Relaxed surfaces of Zr2ZnIn3 (Cmmm)

Miller indices refer to the conventional cell with roughly a = 4.3 Å, b = 13.5 Å, c = 4.4 Å. A slab's termination, or an adsorbate's site, needn't be the most stable one. Unless it was free, the lattice is the bulk crystal's, which may come from another functional.

A (010) slab (6 In, 2 Zn and 4 Zr atoms), relaxed in r2SCAN:
12
Lattice="4.2723 0 0 0 4.3673 0 0 0 26.2585" pbc="T T F"
In 0 2.184 7.384
Zr 2.136 0 7.753
In 0 0 9.75
Zn 2.136 2.184 9.746
Zr 2.136 0 11.854
In 0 2.184 12.054
In 2.136 2.184 14.204
Zr 0 0 14.405
In 2.136 0 16.509
Zn 0 2.184 16.513
Zr 0 0 18.506
In 2.136 2.184 18.874

A (130) slab (30 In, 10 Zn and 20 Zr atoms), relaxed in r2SCAN:
60
Lattice="8.7345 0 0 0 9.2711 0 0 0 30.4365" pbc="T T F"
In 6.551 4.696 7.586
In 2.184 4.739 7.664
Zn 6.551 1.645 7.813
In 4.489 9.215 8.839
In 8.613 9.215 8.839
Zr 4.391 3.031 9.021
Zr 8.711 3.031 9.021
Zr 4.405 6.202 9.122
Zr 8.697 6.202 9.122
Zn 2.184 7.785 10.365
In 2.184 1.565 10.46
Zn 6.551 7.758 10.489
In 2.184 4.666 10.623
In 6.551 4.657 10.631
In 6.551 1.614 10.685
Zr 0.03 0.021 12.033
Zr 4.338 0.021 12.033
In 0.011 6.32 12.128
In 4.356 6.32 12.128
Zr 0.012 3.313 12.255
Zr 4.355 3.313 12.255
In 2.184 1.701 13.601
In 6.551 1.706 13.658
Zn 2.184 4.849 13.675
Zn 6.551 4.856 13.677
In 2.184 7.948 13.706
In 6.551 7.959 13.679
Zr 4.375 6.359 15.138
Zr 8.727 6.359 15.138
In 0 3.365 15.218
In 4.367 3.365 15.218
Zr 0.007 0.371 15.299
Zr 4.36 0.371 15.299
In 6.551 8.052 16.731
Zn 2.184 1.873 16.759
Zn 6.551 1.881 16.761
In 2.184 5.023 16.778
In 6.551 5.028 16.835
In 2.184 8.042 16.757
Zr 4.379 3.416 18.182
Zr 8.722 3.416 18.182
In 4.378 0.409 18.309
In 8.724 0.409 18.309
Zr 4.397 6.709 18.403
Zr 8.705 6.709 18.403
In 2.184 2.072 19.805
In 6.551 2.063 19.814
In 2.184 5.115 19.752
Zn 2.184 8.242 19.948
In 6.551 5.164 19.976
Zn 6.551 8.216 20.072
Zr 0.038 0.527 21.315
Zr 4.33 0.527 21.315
Zr 0.024 3.698 21.415
Zr 4.344 3.698 21.415
In 0.122 6.785 21.597
In 4.245 6.785 21.597
Zn 2.184 5.084 22.623
In 6.551 1.99 22.772
In 2.184 2.033 22.85
